Relaxed crystal structures

CaNbPd6 (P4/mmm), relaxed in r2SCAN:
{"group": "P4/mmm", "cell": {"a": 4.002, "c": 8.051}, "sites": [["Ca", "1a", 0, 0, 0], ["Nb", "1b", 0, 0, 0.5], ["Pd", "1c", 0.5, 0.5, 0], ["Pd", "1d", 0.5, 0.5, 0.5], ["Pd", "4i", 0, 0.5, 0.268]]}

NbPd6Cd (P4/mmm), relaxed in r2SCAN:
{"group": "P4/mmm", "cell": {"a": 3.967, "c": 7.915}, "sites": [["Nb", "1a", 0, 0, 0], ["Pd", "1c", 0.5, 0.5, 0], ["Pd", "1d", 0.5, 0.5, 0.5], ["Pd", "4i", 0, 0.5, 0.2387], ["Cd", "1b", 0, 0, 0.5]]}

ZrPd6Bi (P4/mmm), relaxed in r2SCAN:
{"group": "P4/mmm", "cell": {"a": 4.044, "c": 8.133}, "sites": [["Zr", "1a", 0, 0, 0], ["Pd", "1c", 0.5, 0.5, 0], ["Pd", "1d", 0.5, 0.5, 0.5], ["Pd", "4i", 0, 0.5, 0.2381], ["Bi", "1b", 0, 0, 0.5]]}

ZrPd6Tl (P4/mmm), relaxed in r2SCAN:
{"group": "P4/mmm", "cell": {"a": 4.023, "c": 8.058}, "sites": [["Zr", "1a", 0, 0, 0], ["Pd", "1c", 0.5, 0.5, 0], ["Pd", "1d", 0.5, 0.5, 0.5], ["Pd", "4i", 0, 0.5, 0.2421], ["Tl", "1b", 0, 0, 0.5]]}

CaPd6Bi (P4/mmm), relaxed in r2SCAN:
{"group": "P4/mmm", "cell": {"a": 4.107, "c": 8.119}, "sites": [["Ca", "1a", 0, 0, 0], ["Pd", "1c", 0.5, 0.5, 0], ["Pd", "1d", 0.5, 0.5, 0.5], ["Pd", "4i", 0, 0.5, 0.2547], ["Bi", "1b", 0, 0, 0.5]]}

CaPd6Bi (P4/mmm), relaxed in revTPSS:
{"group": "P4/mmm", "cell": {"a": 4.074, "c": 8.032}, "sites": [["Ca", "1a", 0, 0, 0], ["Pd", "1c", 0.5, 0.5, 0], ["Pd", "1d", 0.5, 0.5, 0.5], ["Pd", "4i", 0, 0.5, 0.2547], ["Bi", "1b", 0, 0, 0.5]]}

ZrNbPd6 (P4/mmm), relaxed in r2SCAN:
{"group": "P4/mmm", "cell": {"a": 3.972, "c": 7.959}, "sites": [["Zr", "1a", 0, 0, 0], ["Pd", "1c", 0.5, 0.5, 0], ["Pd", "1d", 0.5, 0.5, 0.5], ["Pd", "4i", 0, 0.5, 0.2528], ["Nb", "1b", 0, 0, 0.5]]}
